Relaxed surfaces of GeS2Li3 (P2/m)

Miller indices refer to the conventional cell with roughly a = 6.8 Å, b = 4.0 Å, c = 15.4 Å, beta = 90.3°. A slab's termination, or an adsorbate's site, needn't be the most stable one. Unless it was free, the lattice is the bulk crystal's, which may come from another functional.

A (001) slab (4 Ge, 12 Li and 8 S atoms), relaxed in r2SCAN with the first 8 atoms held:
24
Lattice="4.0901 0 0 0 6.8526 0 0 0 27.7384" pbc="T T F"
Li 2.045 3.449 11.845
Li 0 6.818 11.898
Li 0 4.504 13.536
Li 2.045 1.1 13.88
S 2.045 3.477 14.304
S 0 6.795 14.334
Ge 2.045 4.399 16.346
Ge 0 5.867 16.366
Li 2.045 3.402 7.144
Li 0 6.837 7.133
S 0 2.268 7.808
S 2.045 5.705 7.788
Li 0 4.558 8.639
Li 2.045 1.137 8.677
Li 0 2.245 10.288
Li 2.045 5.706 10.258
S 0 4.552 11.065
S 2.045 1.13 11.163
Ge 0 0.983 17.892
Ge 2.045 2.459 17.913
S 0 0.081 19.942
Li 2.045 5.731 19.885
S 2.045 3.356 19.975
Li 0 2.358 20.602

A (001) slab (4 Ge, 12 Li and 8 S atoms), relaxed in r2SCAN:
24
Lattice="4.0901 0 0 0 6.8526 0 0 0 27.8028" pbc="T T F"
Li 2.045 5.741 7.176
Li 0 2.242 7.255
S 0 4.568 7.788
S 2.045 1.144 7.977
Li 2.045 3.474 8.635
Li 0 6.809 8.713
Li 0 4.506 10.304
Li 2.045 1.108 10.646
S 2.045 3.488 11.083
S 0 6.797 11.118
Ge 2.045 4.404 13.128
Ge 0 5.866 13.148
Ge 0 0.986 14.655
Ge 2.045 2.449 14.674
S 0 0.056 16.685
S 2.045 3.365 16.72
Li 2.045 5.745 17.157
Li 0 2.346 17.499
Li 0 0.044 19.09
Li 2.045 3.379 19.167
S 2.045 5.709 19.825
S 0 2.284 20.015
Li 0 4.61 20.548
Li 2.045 1.111 20.627

A (11-1) slab (12 Ge, 36 Li and 24 S atoms), relaxed in r2SCAN:
72
Lattice="7.9804 0 0 -2.0715 15.717 0 0 0 23.2962" pbc="T T F"
Li -0.075 5.122 7.24
Li 3.875 5.167 7.19
S 0.015 2.752 7.516
Ge 5.097 14.785 7.47
S 3.898 2.751 7.593
Li 1.884 8.523 7.6
Li 5.891 8.49 7.607
S 5.887 6.101 8.048
S 1.894 6.179 8.042
Li 3.894 11.848 7.957
Li -0.079 12.079 8.005
Ge 3.127 0.814 8.13
S 3.886 9.528 8.437
S -0.097 9.637 8.418
Ge 0.643 0.872 8.508
Li 5.994 3.421 8.645
Li 1.897 3.762 8.631
S 5.845 12.948 8.671
S 1.986 12.981 8.766
Ge 2.926 15.064 8.872
Li -0.116 7.223 9.016
Li 3.892 7.17 9.042
Li 1.923 10.557 9.439
Li 5.852 10.607 9.396
Li 1.854 5.924 10.475
Li 5.88 5.884 10.495
Li -0.145 9.336 10.881
Li 3.871 9.28 10.904
Ge 1.08 1.453 10.973
S 5.901 3.524 11.049
S 1.846 3.556 11.066
Li 5.809 13.083 11.1
Li 1.829 12.747 11.22
Ge 2.976 15.637 11.335
S 3.859 6.859 11.48
S -0.14 6.952 11.453
S 1.856 10.341 11.843
S 5.837 10.434 11.816
Ge 6.721 1.657 11.961
Li -0.113 4.546 12.076
Li 3.888 4.21 12.197
S -0.13 13.737 12.23
S 3.796 13.769 12.247
Ge 2.708 0.123 12.323
Li 1.861 7.958 12.415
Li 5.826 8.013 12.393
Li -0.138 11.369 12.821
Li 3.817 11.409 12.801
Li -0.206 6.736 13.858
Li 3.844 6.686 13.9
Li 1.832 10.07 14.28
Li 5.805 10.123 14.255
Ge 6.771 2.23 14.424
S -0.269 4.312 14.53
S 3.852 4.345 14.626
Li -0.18 13.531 14.665
Li 3.702 13.872 14.651
Ge 3.144 0.704 14.788
S 1.814 7.656 14.878
S 5.811 7.765 14.859
Ge 0.661 0.762 15.166
S 3.81 11.192 15.248
Li 1.795 5.214 15.291
Li 5.803 5.445 15.34
S -0.177 11.114 15.254
Li -0.167 8.771 15.696
Li 3.806 8.803 15.689
S 5.799 14.542 15.704
Ge 4.6 2.508 15.827
S 1.702 14.541 15.78
Li 5.822 12.126 16.106
Li 1.791 12.172 16.056

A (100) slab (16 Ge, 48 Li and 32 S atoms), relaxed in r2SCAN:
96
Lattice="8.1802 0 0 0 15.3162 0 0 0 27.6997" pbc="T T F"
S 2.052 2.843 6.969
Li 2.052 5.232 7.033
S 6.142 2.73 7.073
Li 6.142 5.216 7.099
Ge 2.052 0.665 7.594
Li 0.073 3.564 8.038
Li 4.031 3.564 8.038
S 0.001 6.108 8.007
S 4.103 6.108 8.007
Li 0.003 8.516 8.146
Li 4.101 8.516 8.146
Ge 6.142 1.231 8.635
Li 2.052 6.889 9.196
Li 6.142 6.899 9.21
S 2.052 9.372 9.207
S 6.142 9.375 9.219
Li 2.052 11.825 9.438
Ge 0.269 0.832 9.485
Ge 3.836 0.832 9.485
Li 6.142 11.81 9.499
Li 0.011 5.29 10.301
Li 4.093 5.29 10.301
S 0.014 12.563 10.349
S 4.091 12.563 10.349
S 0.006 2.886 10.415
S 4.098 2.886 10.415
Li 0.013 10.055 10.414
Li 4.091 10.055 10.414
Ge 0.021 14.584 11.399
Ge 4.084 14.584 11.399
Li 2.052 3.396 11.525
S 2.052 5.998 11.507
S 6.142 5.981 11.509
Li 2.052 8.449 11.505
Li 6.142 8.446 11.51
Li 6.142 3.33 11.567
Li 0.005 6.809 12.642
Li 4.099 6.809 12.642
S 0.007 9.248 12.671
S 4.097 9.248 12.671
Li 0.017 11.727 12.694
Li 4.088 11.727 12.694
Ge 6.142 14.518 12.842
Ge 2.052 14.493 12.866
S 6.142 12.451 13.71
Li 2.052 5.29 13.841
Li 6.142 5.281 13.845
Li 2.052 9.997 13.792
Li 6.142 10.005 13.788
S 2.052 12.438 13.757
S 2.052 2.848 13.876
S 6.142 2.835 13.923
Ge 2.052 0.794 14.766
Ge 6.142 0.769 14.79
Li 0.016 3.56 14.939
Li 4.088 3.56 14.939
S 0.007 6.039 14.962
S 4.097 6.039 14.962
Li 0.005 8.478 14.991
Li 4.099 8.478 14.991
Li 2.052 6.838 16.129
Li 6.142 6.84 16.123
S 2.052 9.288 16.127
S 6.142 9.305 16.124
Li 2.052 11.89 16.108
Li 6.142 11.956 16.066
Ge 0.02 0.702 16.234
Ge 4.084 0.702 16.234
Li 0.013 5.231 17.219
Li 4.091 5.231 17.219
S 0.006 12.4 17.217
S 4.098 12.4 17.217
S 0.013 2.723 17.284
S 4.091 2.723 17.284
Li 0.011 9.996 17.332
Li 4.093 9.996 17.332
Li 6.142 3.476 18.134
Ge 0.269 14.454 18.147
Ge 3.835 14.454 18.147
Li 2.052 3.461 18.194
S 2.052 5.913 18.426
S 6.142 5.911 18.414
Li 2.052 8.397 18.438
Li 6.142 8.387 18.423
Ge 6.142 14.056 18.997
Li 0.003 6.77 19.487
Li 4.101 6.77 19.487
S 0.001 9.179 19.626
S 4.103 9.179 19.626
Li 0.073 11.722 19.595
Li 4.031 11.722 19.595
Ge 2.052 14.622 20.038
Li 6.142 10.07 20.533
Li 2.052 10.055 20.599
S 6.142 12.557 20.559
S 2.052 12.444 20.662

A (101) slab (8 Ge, 24 Li and 16 S atoms), relaxed in r2SCAN:
48
Lattice="4.0901 0 0 0 16.7675 0 0 0 25.95" pbc="T T F"
Li 2.045 10.436 7.348
Li 0 6.854 7.448
Li 2.045 3.388 7.802
Ge 0 13.789 7.831
S 0 11.496 7.852
S 2.045 8.079 8.065
S 0 4.578 8.276
S 2.045 1.074 8.618
Li 0 9.196 8.889
Li 2.045 5.798 9.055
Li 0 2.209 9.295
Ge 2.045 14.212 9.386
Li 0 11.698 10.312
Ge 2.045 16.481 10.37
Li 2.045 8.167 10.539
Li 0 4.751 10.702
S 2.045 12.744 11.068
S 0 9.38 11.28
S 2.045 5.9 11.515
S 0 2.536 11.719
Ge 0 0.307 11.767
Li 2.045 10.527 12.016
Li 0 7.124 12.228
Li 2.045 3.459 12.557
Li 2.045 13.309 13.393
Li 0 9.644 13.722
Li 2.045 6.24 13.934
S 0 14.231 14.231
Ge 0 16.461 14.183
S 2.045 10.868 14.436
S 0 7.387 14.67
S 2.045 4.024 14.882
Li 0 12.016 15.248
Li 2.045 8.6 15.411
Ge 2.045 0.287 15.58
Li 0 5.069 15.638
Ge 2.045 2.556 16.564
Li 0 14.558 16.655
Li 2.045 10.969 16.895
Li 0 7.571 17.061
S 2.045 15.693 17.332
S 0 12.189 17.674
S 2.045 8.689 17.885
Ge 0 2.978 18.119
S 0 5.271 18.098
Li 2.045 13.38 18.148
Li 0 9.913 18.502
Li 2.045 6.332 18.602
